Relaxed structures: Ti2Ir6B

One point defect at a time was put into Ti2Ir6B: B vacancy; Ir vacancy. The perfect cell has 36 atoms. Its lattice was held, and the atoms relaxed.

A neutral B vacancy in Ti2Ir6B (Fm-3m), 36-atom cell, relaxed in r2SCAN:
{"group": "Pm-3m", "cell": {"a": 7.898}, "sites": [["B", "3c", 0, 0.5, 0.5], ["Ir", "6e", 0, 0, 0.2484], ["Ir", "6f", 0.2587, 0.5, 0.5], ["Ir", "12h", 0, 0.2403, 0.5], ["Ti", "8g", 0.2455, 0.2455, 0.2455]]}

A neutral B vacancy in Ti2Ir6B (Fm-3m), 36-atom cell, relaxed in PBEsol:
{"group": "Pm-3m", "cell": {"a": 7.866}, "sites": [["B", "3c", 0, 0.5, 0.5], ["Ir", "6e", 0, 0, 0.2481], ["Ir", "6f", 0.259, 0.5, 0.5], ["Ir", "12h", 0, 0.2399, 0.5], ["Ti", "8g", 0.2457, 0.2457, 0.2457]]}

A neutral Ir vacancy in Ti2Ir6B (Fm-3m), 36-atom cell, relaxed in r2SCAN:
{"group": "P4mm", "cell": {"a": 7.898, "c": 7.898}, "sites": [["B", "1a", 0, 0, 0.9986], ["B", "1b", 0.5, 0.5, 0.0685], ["B", "2c", 0, 0.5, 0.4965], ["Ir", "1a", 0, 0, 0.2572], ["Ir", "1a", 0, 0, 0.7395], ["Ir", "1b", 0.5, 0.5, 0.7455], ["Ir", "2c", 0, 0.5, 0.2377], ["Ir", "2c", 0, 0.5, 0.7553], ["Ir", "4e", 0, 0.2415, 0.4975], ["Ir", "4e", 0, 0.2596, 0.9991], ["Ir", "4f", 0.2469, 0.5, 0.9955], ["Ir", "4f", 0.2609, 0.5, 0.497], ["Ti", "4d", 0.2505, 0.2505, 0.7497], ["Ti", "4d", 0.2585, 0.2585, 0.2493]]}

A neutral Ir vacancy in Ti2Ir6B (Fm-3m), 36-atom cell, relaxed in PBEsol:
{"group": "P4mm", "cell": {"a": 7.866, "c": 7.866}, "sites": [["B", "1a", 0, 0, 0.9977], ["B", "1b", 0.5, 0.5, 0.0771], ["B", "2c", 0, 0.5, 0.4965], ["Ir", "1a", 0, 0, 0.2567], ["Ir", "1a", 0, 0, 0.7385], ["Ir", "1b", 0.5, 0.5, 0.7458], ["Ir", "2c", 0, 0.5, 0.2371], ["Ir", "2c", 0, 0.5, 0.7556], ["Ir", "4e", 0, 0.2411, 0.497], ["Ir", "4e", 0, 0.26, 0.9989], ["Ir", "4f", 0.2472, 0.5, 0.9954], ["Ir", "4f", 0.2613, 0.5, 0.4972], ["Ti", "4d", 0.2508, 0.2508, 0.7494], ["Ti", "4d", 0.2582, 0.2582, 0.2488]]}
